Relaxed structures from a DFT study of an O vacancy near the interface of amorphous HfO2 on amorphous InGaZnO4

They can include metastable forms and reference structures, such as a clean host or a free molecule. Learned potentials proposed many of the starting structures, and made any amorphous part.

A reaction's end (Ga20H2Hf40In20O159Zn20, charge +2), relaxed in HSE06:
261
Lattice="11 0 0 0 11 0 0 0 26.3517" pbc="T T T"
O 7.925 1.145 0.14
O 5.976 8.614 0.24
In 1.711 9.334 0.229
O 4.36 5.789 0.466
H 5.17 0.42 0.615
Ga 0.88 4.35 0.713
O 3.444 8.342 0.67
O 10.408 5.627 0.884
In 9.651 2.132 0.97
H 4.616 0.543 1.129
O 0.208 7.989 1.119
Zn 5.265 2.676 1.197
O 7.715 9.857 1.509
O 7.215 5.465 1.749
Zn 6.999 7.533 1.664
In 1.879 1.061 1.91
In 4.832 9.447 1.937
In 9.74 9.547 1.912
O 0.772 10.309 1.857
O 0.746 2.841 1.977
O 1.84 5.352 2.015
Zn 7.347 0.699 2.098
O 3.655 2.184 2.187
Ga 9.044 5.543 2.233
In 3.657 6.539 2.283
O 8.806 7.495 2.337
O 6.606 2.472 2.513
Ga 0.679 6.794 2.463
O 9.305 0.882 2.708
O 9.256 3.696 2.665
O 5.384 7.677 2.849
O 3.251 10.491 2.774
Zn 2.94 3.758 2.99
O 2.03 7.85 3.086
Zn 6.367 4.334 3.185
O 5.875 10.829 3.32
O 4.52 4.834 3.499
O 10.481 5.965 3.633
Ga 1.657 9.637 3.568
Zn 4.286 0.965 3.706
In 0.112 3.884 3.81
O 10.362 9.288 3.946
Zn 8.276 2.492 3.992
O 1.259 0.625 4.088
In 9.135 7.605 4.549
In 10.235 0.355 4.631
O 1.975 4.023 4.634
O 7.646 5.997 4.58
Ga 6.863 10.408 4.816
O 3.68 6.824 4.931
In 5.798 7.233 4.858
O 7.313 8.682 4.941
O 6.823 3.337 5.08
O 8.196 0.683 5.236
O 10.194 2.656 5.192
O 3.772 1.742 5.373
O 2.157 9.476 5.382
In 3.635 4.845 5.593
Ga 7.27 4.862 5.992
In 2.061 0.622 6.093
Zn 5.453 2.175 6.088
Ga 3.002 8.027 6.102
O 5.966 0.094 6.274
O 5.632 5.64 6.357
O 9.908 7.494 6.489
O 0.008 10.719 6.502
O 4.776 8.462 6.682
Zn 0.377 8.776 6.826
Ga 10.646 3.05 6.956
Ga 7.754 0.96 7.107
O 1.821 7.428 7.346
O 0.082 4.764 7.428
Ga 4.894 10.141 7.444
O 8.347 4.894 7.466
O 1.017 1.918 7.578
O 3.295 4.515 7.592
Ga 9.778 6.09 7.627
O 6.496 2.231 7.707
O 3.151 10.691 7.692
O 9.211 2.154 7.77
Zn 5.519 6.984 7.793
O 8.478 10.56 8.046
Zn 1.747 5.618 8.122
In 10.406 0.369 8.441
O 7.173 7.288 8.712
O 0.597 9.511 8.844
In 7.809 3.435 8.965
O 5.774 10.41 8.995
Zn 2.025 2.26 9.161
Ga 4.201 4.523 9.295
O 4.497 6.424 9.303
In 7.557 9.197 9.28
Ga 2.381 9.989 9.255
O 10.258 6.664 9.359
Zn 5.499 1.369 9.46
O 3.937 2.672 9.546
O 6.104 4.471 10.025
O 3.635 8.892 10.006
O 2.381 5.399 10.123
Ga 10.893 8.331 10.101
O 2.135 0.463 10.261
O 7.172 1.938 10.301
O 10.09 0.894 10.392
O 9.004 3.956 10.63
In 6.326 6.594 10.574
Ga 3.146 7.133 10.581
O 9.263 9.015 10.611
Ga 9.613 5.684 10.806
O 1.356 2.746 10.943
O 1.39 7.902 11.091
O 6.468 8.777 11.09
Ga 4.894 9.82 11.129
O 5.011 0.643 11.286
In 8.339 0.673 11.39
Zn 0.642 0.604 11.56
In 3.37 1.835 11.566
Ga 1.69 4.397 11.642
O 8.165 6.432 11.63
Zn 6.766 3.352 11.717
O 10.985 5.199 11.923
O 4.542 6.73 11.901
O 3.485 3.911 12.138
In 9.847 3.246 12.497
In 8.575 8.445 12.555
O 0.274 9.946 12.571
O 4.21 9.396 12.796
O 7.922 2.17 12.908
Ga 4.452 5.207 12.9
Ga 1.035 8.323 12.973
O 8.101 10.508 13.03
O 10.761 1.563 13.191
O 6.178 4.526 13.178
O 2.625 1.013 13.312
O 10.375 7.476 13.361
O 1.994 6.689 13.457
Zn 5.506 8.238 13.491
O 1.158 3.909 13.596
Zn 7.746 5.807 13.739
O 7.219 7.641 13.846
Zn 10.249 10.725 13.949
O 9.372 4.611 14.011
Hf 0.215 5.721 14.133
Zn 3.252 10.32 14.145
Hf 1.418 2.111 14.46
Hf 7.422 0.978 14.642
O 4.241 5.5 14.726
O 1.829 8.846 14.747
O 5.654 2.26 15.091
Hf 2.977 7.123 15.262
O 4.703 8.195 15.326
Hf 5.665 4.238 15.407
O 8.956 10.896 15.408
O 0.649 0.311 15.52
O 8.437 2.366 15.735
O 7.331 5.211 15.708
O 6.08 10.832 15.724
O 2.868 2.602 15.841
O 1.635 5.655 15.836
O 0.102 2.789 15.943
O 10.194 6.012 15.924
O 3.336 10.73 16.052
Hf 9.172 4.278 16.208
Hf 4.512 1.251 16.517
Hf 9.999 1.16 16.587
Hf 1.29 9.723 16.691
Hf 5.835 9.033 16.755
O 7.507 8.037 16.948
O 2.394 7.847 17.13
O 10.797 8.25 17.149
O 5.385 4.297 17.35
Hf 0.589 6.398 17.445
Hf 1.743 3.339 17.462
O 10.861 4.328 17.666
O 10.444 10.591 17.831
O 5.084 7.408 17.908
O 5.847 1.479 18.041
O 8.296 4.612 17.992
Hf 6.733 6.103 18.147
Hf 9.031 8.748 18.138
O 3.463 2.279 18.248
O 9.32 1.97 18.323
O 2.226 10.238 18.339
O 5.076 9.926 18.492
O 1.027 1.953 18.639
O 2.087 5.128 18.554
O 7.939 10.389 18.582
Hf 3.528 8.489 18.953
Hf 5.203 3.21 19.135
O 8.116 7.173 19.213
Hf 9.794 3.773 19.313
O 10.572 6.1 19.346
Hf 9.636 0.401 19.648
Hf 2.543 0.834 19.642
Hf 6.287 0.244 19.722
O 5.83 5.293 19.715
O 1.656 7.735 19.658
O 9.967 8.933 19.987
O 6.794 2.485 20.208
O 4.533 1.275 20.348
Hf 1.368 5.732 20.365
O 0.491 0.162 20.613
O 8.626 4.749 20.607
O 4.24 7.588 20.629
O 2.971 9.893 20.576
O 0.417 4 20.724
O 9.658 2.187 20.78
O 4.136 3.835 20.776
O 8.072 0.159 20.939
Hf 9.242 6.682 20.906
Hf 0.822 9.099 20.961
O 2.259 1.97 21.357
O 5.965 9.892 21.417
Hf 4.678 5.717 21.566
O 0.153 7.036 21.745
Hf 0.368 2.202 21.835
Hf 7.511 3.489 21.768
O 7.887 7.821 21.887
O 2.539 5.93 21.982
Hf 4.181 9.149 22.161
Hf 4.098 2.361 22.261
O 6.497 5.16 22.321
Hf 7.858 9.773 22.389
O 2.053 8.695 22.567
O 9.962 9.582 22.611
O 4.067 0.207 22.744
O 8.937 5.658 22.907
O 6.113 2.339 22.973
O 5.082 7.364 23.035
O 4.145 4.295 23.214
O 8.653 2.86 23.315
Hf 1.521 6.976 23.41
O 0.571 0.806 23.451
O 0.344 3.37 23.506
Hf 7.219 6.723 23.54
O 8.347 0.093 24.1
O 3.133 2.084 24.176
O 7.134 8.768 24.155
Hf 9.669 4.406 24.324
O 3.918 9.256 24.43
Hf 10.372 10.42 24.359
O 0.096 6.024 24.581
Hf 3.972 0.242 24.674
Hf 7.226 2.074 24.705
O 2.968 6.409 24.707
O 5.858 5.939 24.926
O 0.615 8.669 24.872
Hf 1.155 2.102 24.963
O 5.886 0.374 25.19
Hf 3.967 4.481 25.162
O 8.452 6.439 25.306
Hf 4.565 7.51 25.331
O 8.149 3.706 25.565
O 5.498 3.173 25.76
Hf 10.177 7.271 25.85
Hf 7.404 10.007 25.787
O 10.82 0.811 25.928
O 10.703 3.364 25.94
O 9.344 9.245 25.882
O 2.247 3.721 25.965
O 2.444 0.362 26.123
Zn 6.928 5.032 26.255
